Relaxed point defects in Mg2Ge (Fm-3m)

Each is one defect in a periodic cell, named by the atoms that it adds and removes. Nearby atoms may have rearranged, and its site needn't be the most stable one. Unless it was free, the lattice is the bulk crystal's, which may come from another functional.

One interstitial C atom (CGe27Mg54, net moment 1.4 μB), relaxed in r2SCAN with the lattice free:
82
Lattice="-9.6266 0 9.5503 0 9.5504 9.5504 0 9.5504 -9.5504" pbc="T T T"
Mg -1.626 7.962 -4.793
Mg -1.626 11.136 -4.793
Ge -3.234 6.402 -3.153
Ge -3.234 12.696 -3.153
Mg -1.47 7.883 -1.672
Mg -1.47 11.215 -1.672
Mg -1.626 4.762 -1.593
Mg -1.626 14.336 -1.593
Mg -4.935 8.025 -1.53
Mg -4.935 11.073 -1.53
C -4.621 9.549 -0.006
Ge -2.727 9.549 -0.006
Mg -4.935 8.025 1.518
Mg -4.935 11.073 1.518
Mg -1.625 1.591 1.586
Mg -4.84 4.8 1.577
Mg -1.626 4.762 1.581
Mg -8.065 7.955 1.588
Mg -8.065 11.143 1.588
Mg -4.84 14.298 1.577
Mg -1.626 14.336 1.581
Mg -1.625 17.507 1.586
Mg -1.47 7.883 1.659
Mg -1.47 11.215 1.659
Ge -3.234 6.402 3.141
Ge -3.234 12.696 3.141
Ge -6.416 3.191 3.187
Ge -0.028 3.189 3.184
Ge -6.484 9.549 3.214
Ge -6.416 15.907 3.187
Ge -0.028 15.909 3.184
Mg -4.84 7.966 4.743
Mg -4.84 11.132 4.743
Mg -4.84 1.581 4.795
Mg -8.036 4.774 4.769
Mg -4.814 4.774 4.769
Mg -1.627 4.774 4.769
Mg -8.031 7.95 4.77
Mg -1.626 7.962 4.78
Mg -8.031 11.148 4.77
Mg -1.626 11.136 4.78
Mg -8.036 14.324 4.769
Mg -4.814 14.324 4.769
Mg -1.627 14.324 4.769
Mg -4.84 17.517 4.795
Ge -9.594 9.549 6.336
Ge -6.416 6.356 6.351
Ge -0.028 6.359 6.354
Ge -3.227 9.549 6.354
Ge -6.416 12.742 6.351
Ge -0.028 12.739 6.354
Mg -8.065 1.593 7.95
Mg -8.031 4.775 7.945
Mg -4.807 7.946 7.941
Mg -4.807 11.152 7.941
Mg -8.031 14.323 7.945
Mg -8.065 17.505 7.95
Mg -4.84 4.747 7.962
Mg -7.978 7.958 7.953
Mg -1.625 7.957 7.952
Mg -7.978 11.14 7.953
Mg -1.625 11.141 7.952
Mg -4.84 14.351 7.962
Ge -6.484 3.219 9.544
Ge -9.594 6.341 9.544
Ge -3.227 6.358 9.544
Ge -6.395 9.549 9.544
Ge -0.032 9.549 9.544
Ge -3.227 12.74 9.544
Ge -9.594 12.757 9.544
Ge -6.484 15.879 9.544
Mg -8.031 4.775 11.143
Mg -4.807 7.946 11.147
Mg -7.978 7.958 11.136
Mg -7.978 11.14 11.136
Mg -4.807 11.152 11.147
Mg -8.031 14.323 11.143
Ge -3.227 9.549 12.735
Ge -9.594 9.549 12.752
Mg -8.031 7.95 14.318
Mg -8.031 11.148 14.318
Ge -6.484 9.549 15.875
